Relaxed surfaces of Zn2HgSi3As6 (Pna21)

Miller indices refer to the conventional cell with roughly a = 20.6 Å, b = 8.0 Å, c = 6.5 Å. A slab's termination, or an adsorbate's site, needn't be the most stable one. Unless it was free, the lattice is the bulk crystal's, which may come from another functional.

A (310) slab (96 As, 16 Hg, 48 Si and 32 Zn atoms), relaxed in r2SCAN with the first 72 atoms held:
192
Lattice="6.5482 0 0 0 63.059 0 0 0 24.9619" pbc="T T F"
As 0.914 19.862 10.768
As 0.914 51.391 10.768
As 0.899 9.223 10.856
Si 3.29 9.261 10.917
Si 3.282 19.799 10.921
As 0.908 30.126 10.889
Si 3.278 30.253 10.936
As 0.899 40.753 10.856
Si 3.29 40.791 10.917
Si 3.282 51.329 10.921
As 0.908 61.656 10.889
Si 3.278 61.782 10.936
As 3.895 0.971 11.306
Hg 6.501 0.993 11.333
As 4.088 11.448 11.261
As 4.067 22.013 11.317
As 3.895 32.501 11.306
Hg 6.501 32.523 11.333
As 4.088 42.977 11.261
As 4.067 53.543 11.317
Zn 6.542 11.457 11.387
Zn 6.538 22.071 11.372
Zn 6.542 42.987 11.387
Zn 6.538 53.6 11.372
As 0.793 5.402 12.313
As 0.813 15.848 12.267
Zn 3.268 15.973 12.256
As 0.621 26.407 12.293
Hg 3.227 26.437 12.31
As 0.793 36.932 12.313
As 0.813 47.377 12.267
Zn 3.268 47.503 12.256
As 0.621 57.937 12.293
Hg 3.227 57.967 12.31
Zn 3.264 5.466 12.361
Zn 3.264 36.995 12.361
As 4.067 7.816 12.649
Zn 6.538 7.753 12.601
As 4.067 39.346 12.649
Zn 6.538 39.283 12.601
As 3.895 18.341 12.669
Hg 6.501 18.311 12.652
Zn 6.542 28.775 12.706
As 4.088 28.901 12.695
Hg 6.501 49.84 12.652
As 3.895 49.87 12.669
Zn 6.542 60.304 12.706
As 4.088 60.43 12.695
Zn 3.268 1.762 13.575
Hg 3.227 12.226 13.629
As 0.793 22.735 13.645
Zn 3.264 22.677 13.59
Zn 3.268 33.291 13.575
Hg 3.227 43.755 13.629
Zn 3.264 54.207 13.59
As 0.793 54.264 13.645
As 0.813 1.771 13.701
As 0.621 12.247 13.656
As 0.813 33.3 13.701
As 0.621 43.777 13.656
Si 0.015 3.958 14.045
Si 0.004 14.496 14.026
Si 0.008 24.949 14.041
Si 0.015 35.487 14.045
Si 0.004 46.025 14.026
Si 0.008 56.478 14.041
As 4.173 3.995 14.105
As 4.182 14.622 14.073
As 4.173 35.525 14.105
As 4.182 46.152 14.073
As 4.188 24.887 14.194
As 4.188 56.416 14.194
As 0.735 9.391 6.807
As 0.354 51.567 6.835
As 0.71 62.235 7.001
As 3.618 12.607 7.327
Hg 2.718 52.358 7.343
As 3.968 1.948 7.395
Hg 5.878 11.439 7.358
As 4.098 54.492 7.393
Zn 2.78 10.346 7.586
Zn 2.941 62.832 7.676
Zn 6.192 1.146 7.87
Zn 6.32 53.686 7.93
As 0.449 6.084 8.324
As 0.402 37.557 8.335
As 0.701 58.664 8.309
As 0.688 26.993 8.369
As 0.619 48.111 8.363
As 0.718 16.533 8.459
Si 0.04 8.372 8.789
As 4.172 8.602 8.834
Hg 2.901 37.965 8.816
As 4.163 40.223 8.789
Si 0.003 50.39 8.823
Si 0.078 60.909 8.803
Hg 2.951 6.29 8.852
As 4.172 18.954 8.896
As 4.171 29.45 8.892
As 4.135 50.453 8.913
Zn 3.017 58.883 8.911
As 4.183 61.012 8.888
Zn 3.007 27.311 9.03
Zn 2.909 48.392 8.999
Zn 3.055 16.804 9.08
As 0.805 34.07 9.32
Si 6.337 28.83 9.401
Si 6.277 39.509 9.366
Si 3.295 2.429 9.536
As 0.901 2.613 9.481
Si 6.331 18.371 9.48
As 0.822 23.445 9.513
As 0.808 44.489 9.542
Si 3.335 54.966 9.536
As 0.833 12.926 9.614
Si 3.223 12.92 9.585
Si 3.169 23.387 9.623
As 0.921 55.084 9.619
As 4.169 25.466 10.034
As 4.204 57.103 10.009
Si 2.951 34.164 10.085
As 4.18 46.62 10.082
Si 0.032 57.242 10.069
Si 0.008 4.675 10.159
Si 0.028 15.035 10.182
As 4.186 15.01 10.213
Si 0.012 25.543 10.152
Si 0.024 36.116 10.211
As 4.167 36.092 10.191
Si 2.984 44.667 10.189
Si 0.053 46.672 10.158
As 4.186 4.499 10.308
As 0.912 29.738 14.749
As 0.911 40.249 14.654
Si 6.259 0.081 14.773
Si 3.298 8.632 14.751
As 0.893 8.657 14.771
Si 3.286 19.205 14.81
Si 3.302 29.713 14.78
Si 3.283 40.073 14.803
Si 3.327 61.135 14.804
Si 6.225 10.584 14.877
As 0.895 19.282 14.928
Si 3.306 50.565 14.893
As 0.906 61.188 14.88
As 0.929 50.704 14.953
Si 6.443 21.361 15.339
As 4.107 31.822 15.348
As 4.195 52.723 15.343
As 4.083 0.259 15.42
As 4.097 21.303 15.449
Si 6.497 31.828 15.377
Si 0.021 42.32 15.426
Si 0.061 52.841 15.426
Si 3.057 26.377 15.482
As 4.175 42.135 15.48
Si 3.003 5.239 15.596
As 4.079 10.678 15.642
Si 3.063 15.918 15.561
Zn 6.281 17.437 15.932
Zn 6.329 27.944 15.882
As 0.861 57.354 16.049
Zn 6.183 59.415 15.963
Hg 6.175 6.783 16.146
As 0.897 15.298 16.07
As 0.898 25.794 16.066
As 0.898 36.146 16.128
Hg 6.225 38.459 16.11
As 0.909 46.795 16.074
Zn 6.291 48.925 16.051
Si 3.277 57.417 16.139
As 0.888 4.526 16.173
Si 3.314 36.376 16.172
Si 3.352 46.899 16.159
As 3.992 28.215 16.503
As 3.676 7.191 16.626
As 3.963 17.756 16.593
As 3.723 38.664 16.638
As 3.894 59.697 16.599
As 3.975 49.144 16.653
Zn 3.046 54.121 17.032
Zn 2.918 43.603 17.091
Zn 6.215 44.975 17.286
Zn 6.054 34.403 17.376
As 0.344 32.141 17.635
Hg 2.604 33.309 17.603
As 0.694 42.8 17.567
As 0.824 53.316 17.569
Hg 5.992 55.45 17.619
As 3.984 45.572 17.96
As 3.628 56.24 18.126
As 4.009 35.357 18.155
